Relaxed structures from a DFT study of interstitial Cl in amorphous Ga-Zn oxide (Ga:Zn = 1:5)

They can include metastable forms and reference structures, such as a clean host or a free molecule. Learned potentials proposed many of the starting structures, and made any amorphous part.

A periodic cell (ClGa12O78Zn60, charge -1), relaxed in r2SCAN:
151
Lattice="12.4633 0 0 0 12.4633 0 0 0 12.4633" pbc="T T T"
O 7.33 3.225 0.14
O 2.307 4.471 0.127
O 7.282 7.08 0.473
O 6.391 0.03 0.639
Zn 0.565 4.971 0.948
O 5.234 9.587 0.944
O 2.992 11.919 0.888
O 0.186 9.218 0.972
O 3.314 6.986 1.064
Zn 11.955 7.379 1.06
Zn 7.271 9.026 1.108
O 4.649 2.567 1.201
Zn 2.763 2.874 1.239
O 11.914 3.441 1.204
O 10.061 7.909 1.247
Zn 10.706 9.868 1.164
Zn 7.439 1.547 1.311
Zn 4.863 11.583 1.446
Zn 9.978 3.797 1.466
Zn 10.296 0.425 1.58
Zn 6.245 5.957 1.682
Ga 4.288 8.335 1.899
O 12.215 0.635 1.977
Zn 1.718 0.25 2.091
O 9.276 1.998 2.068
Zn 1.458 9.56 2.267
O 0.474 6.341 2.428
O 10.414 11.127 2.622
Zn 2.398 6.38 2.725
O 1.966 2.072 2.824
Zn 0.027 2.448 2.788
Zn 5.415 3.036 2.947
O 10.027 5.124 2.879
O 5.575 7.5 2.905
O 7.883 9.302 2.935
Zn 9.579 7.011 3.004
O 2.881 8.6 3.059
O 6.912 1.685 3.194
O 6.14 4.788 3.158
O 1.328 11.142 3.321
O 4.715 11.424 3.405
Zn 12.012 11.903 3.57
Zn 9.537 9.801 3.791
O 3.039 5.011 3.896
Zn 5.596 0.589 4.015
Zn 8.684 1.994 4
Ga 6.958 8.108 3.978
O 11.291 2.749 4.211
Zn 12.254 6.858 4.248
O 10.772 8.142 4.188
O 8.093 6.736 4.269
Zn 2.949 11.227 4.352
Ga 10.489 4.38 4.493
Zn 2.723 2.077 4.615
O 4.631 2.259 4.587
Zn 4.785 5.413 4.572
Zn 7.478 4.968 4.683
Zn 3.173 8.081 4.983
O 1.535 7.007 5.127
Zn 5.456 10.517 5.121
O 8.863 3.694 5.159
O 11.947 0.171 5.4
Zn 1.781 4.956 5.403
O 11.568 5.435 5.548
O 2.619 0.276 5.562
O 6.697 9.071 5.599
O 3.641 9.864 5.589
O 8.912 0.928 5.723
O 4.66 7.043 5.678
O 9.656 10.236 5.705
O 1.464 3.046 5.785
Zn 10.195 12.029 5.806
O 5.843 12.298 5.805
Zn 12.099 2.221 5.879
O 5.987 4.446 5.91
Zn 10.577 8.377 6.126
Zn 5.572 2.621 6.336
Zn 0.992 12.259 6.54
Zn 4.156 0.261 6.784
Ga 5.822 7.884 6.806
Zn 7.422 0.214 6.862
Zn 9.072 2.636 6.876
Zn 1.224 7.208 7.026
Zn 8.295 9.641 7.019
O 12.049 8.183 7.333
O 10.986 3.036 7.35
O 7.219 2.099 7.542
Zn 2.178 2.526 7.527
Zn 11.783 4.93 7.488
O 1.416 5.283 7.476
Zn 3.207 9.933 7.497
O 4.124 2.074 7.56
Zn 5.768 5.224 7.6
O 6.974 6.696 7.574
O 9.329 8.172 7.716
O 1.407 10.9 7.836
O 7.378 11.037 7.924
O 0.869 1.181 8.043
O 2.433 8.248 8.141
O 4.255 11.43 8.167
O 5.232 8.867 8.25
Zn 0.689 9.311 8.539
O 4.308 5.724 8.595
Ga 5.778 10.616 8.735
Zn 11.781 2.056 8.919
Ga 2.639 5.114 8.862
Zn 8.198 6.961 8.986
Zn 10.824 7.708 8.971
O 11.499 5.821 9.208
Zn 3.928 7.594 9.223
Zn 1.789 12.221 9.185
O 10.622 0.536 9.387
O 2.489 3.36 9.371
Zn 4.032 2.029 9.534
Zn 6.995 2.057 9.465
O 8.82 2.869 10.003
O 12.32 8.581 10.097
O 7.506 5.438 10.195
O 3.175 0.508 10.268
O 2.337 6.117 10.425
Zn 0.553 6.824 10.444
O 7.736 0.417 10.494
O 5.509 2.735 10.48
O 9.289 7.669 10.486
Ga 9.384 1.211 10.567
O 12.116 3.094 10.605
O 5.864 10.619 10.57
Zn 11.186 4.806 10.872
Zn 11.394 12.038 10.868
O 4.708 7.402 11.019
O 0.816 11.756 11.007
Zn 1.575 3.344 11.059
Cl 2.681 9.569 11.053
Ga 8.241 4.104 11.226
Zn 9.35 9.407 11.151
Zn 6.299 6.401 11.277
Zn 4.908 9.26 11.508
Zn 0.336 9.811 11.552
Ga 7.026 11.617 11.625
O 10.838 10.413 11.741
Ga 2.31 0.157 11.811
Ga 3.468 5.983 11.989
O 10.424 0.926 12.109
O 12.196 6.126 12.051
Ga 5.511 3.298 12.227
O 9.653 4.846 12.176
Zn 9.175 6.795 12.306
O 8.062 10.224 12.274
O 1.6 1.802 12.358
Zn 12.063 2.005 12.356
O 5.141 5.127 12.377

A periodic cell (ClGa12O78Zn60, charge -1), relaxed in HSE06:
151
Lattice="12.4633 0 0 0 12.4633 0 0 0 12.4633" pbc="T T T"
O 7.323 3.229 0.134
O 2.303 4.468 0.123
O 7.283 7.074 0.479
O 6.388 0.024 0.634
Zn 0.562 4.969 0.941
O 5.219 9.581 0.938
O 2.986 11.926 0.874
O 0.198 9.207 0.97
O 3.321 6.976 1.061
Zn 11.958 7.372 1.062
Zn 7.263 9.026 1.117
O 4.654 2.579 1.194
Zn 2.766 2.865 1.224
O 11.91 3.44 1.203
Zn 10.72 9.852 1.169
Zn 7.428 1.55 1.309
O 10.067 7.9 1.252
Zn 4.856 11.578 1.441
Zn 9.977 3.797 1.473
Zn 10.307 0.425 1.583
Zn 6.24 5.959 1.693
Ga 4.288 8.324 1.892
O 12.215 0.633 1.991
Zn 1.715 0.255 2.082
O 9.271 1.986 2.068
Zn 1.467 9.563 2.266
O 0.475 6.333 2.427
O 10.426 11.117 2.624
Zn 2.396 6.384 2.729
O 1.971 2.074 2.817
Zn 0.029 2.446 2.781
Zn 5.418 3.039 2.946
O 10.022 5.12 2.887
O 5.59 7.516 2.89
O 7.89 9.293 2.94
Zn 9.58 7.008 3.018
O 2.883 8.581 3.048
O 6.905 1.685 3.189
O 6.136 4.791 3.17
O 1.341 11.143 3.313
O 4.719 11.432 3.401
Zn 12.024 11.893 3.571
Zn 9.54 9.804 3.797
O 3.04 5.024 3.911
Zn 5.593 0.595 4.023
Zn 8.672 1.989 3.998
Ga 6.96 8.107 3.981
O 11.307 2.76 4.214
O 10.774 8.14 4.195
O 8.085 6.736 4.275
Zn 12.254 6.853 4.251
Zn 2.957 11.232 4.351
Ga 10.49 4.375 4.494
Zn 2.723 2.077 4.611
O 4.632 2.262 4.587
Zn 4.785 5.405 4.591
Zn 7.475 4.968 4.694
Zn 3.179 8.082 4.979
O 1.534 7.016 5.127
Zn 5.455 10.522 5.121
O 8.864 3.69 5.152
O 11.948 0.164 5.401
Zn 1.781 4.96 5.41
O 11.562 5.432 5.546
O 2.621 0.276 5.561
O 6.699 9.075 5.593
O 3.642 9.867 5.584
O 8.91 0.922 5.725
O 4.681 7.058 5.66
O 9.662 10.243 5.71
O 1.473 3.046 5.79
Zn 10.202 12.035 5.826
O 5.845 12.301 5.805
Zn 12.105 2.228 5.88
O 5.987 4.449 5.933
Zn 10.582 8.391 6.134
Zn 5.564 2.626 6.341
Zn 0.996 12.262 6.54
Zn 4.157 0.258 6.785
Ga 5.829 7.89 6.798
Zn 7.416 0.217 6.866
Zn 9.066 2.634 6.864
Zn 1.223 7.207 7.023
Zn 8.303 9.648 7.021
O 12.054 8.187 7.333
O 10.982 3.036 7.35
Zn 2.179 2.521 7.53
Zn 11.776 4.931 7.488
O 1.412 5.285 7.482
Zn 3.205 9.942 7.492
O 4.122 2.067 7.561
O 7.218 2.096 7.551
Zn 5.794 5.236 7.625
O 6.98 6.713 7.577
O 9.334 8.182 7.726
O 1.406 10.903 7.834
O 7.379 11.037 7.929
O 0.86 1.185 8.039
O 2.437 8.25 8.13
O 5.242 8.866 8.242
O 4.269 11.423 8.161
Zn 0.704 9.304 8.532
O 4.293 5.732 8.565
Ga 5.781 10.61 8.733
Zn 11.766 2.048 8.917
Ga 2.637 5.12 8.859
Zn 8.21 6.961 8.988
Zn 10.833 7.717 8.974
O 11.491 5.825 9.207
Zn 3.937 7.594 9.211
Zn 1.761 12.224 9.189
O 10.614 0.529 9.396
O 2.493 3.369 9.367
Zn 4.027 2.029 9.534
Zn 7.004 2.046 9.478
O 8.819 2.863 10.024
O 12.33 8.584 10.094
O 7.499 5.439 10.201
O 3.159 0.511 10.26
O 2.335 6.11 10.425
Zn 0.549 6.822 10.446
O 7.745 0.412 10.507
O 5.508 2.726 10.48
O 9.289 7.675 10.492
Ga 9.386 1.209 10.578
O 12.116 3.097 10.6
O 5.867 10.617 10.564
Zn 11.183 4.808 10.87
Zn 11.383 12.025 10.876
O 4.703 7.404 11.014
Cl 2.681 9.589 11.02
O 0.808 11.756 11.008
Zn 1.575 3.343 11.052
Ga 8.236 4.109 11.228
Zn 9.335 9.415 11.152
Zn 6.294 6.402 11.296
Zn 4.895 9.264 11.502
Zn 0.333 9.807 11.555
Ga 7.018 11.613 11.625
O 10.833 10.403 11.747
Ga 2.304 0.154 11.8
Ga 3.464 5.981 11.984
O 12.195 6.122 12.049
O 10.432 0.921 12.107
Ga 5.51 3.301 12.219
O 9.646 4.844 12.173
O 1.598 1.797 12.348
Zn 12.062 2.018 12.346
Zn 9.174 6.796 12.307
O 8.043 10.217 12.27
O 5.131 5.124 12.369
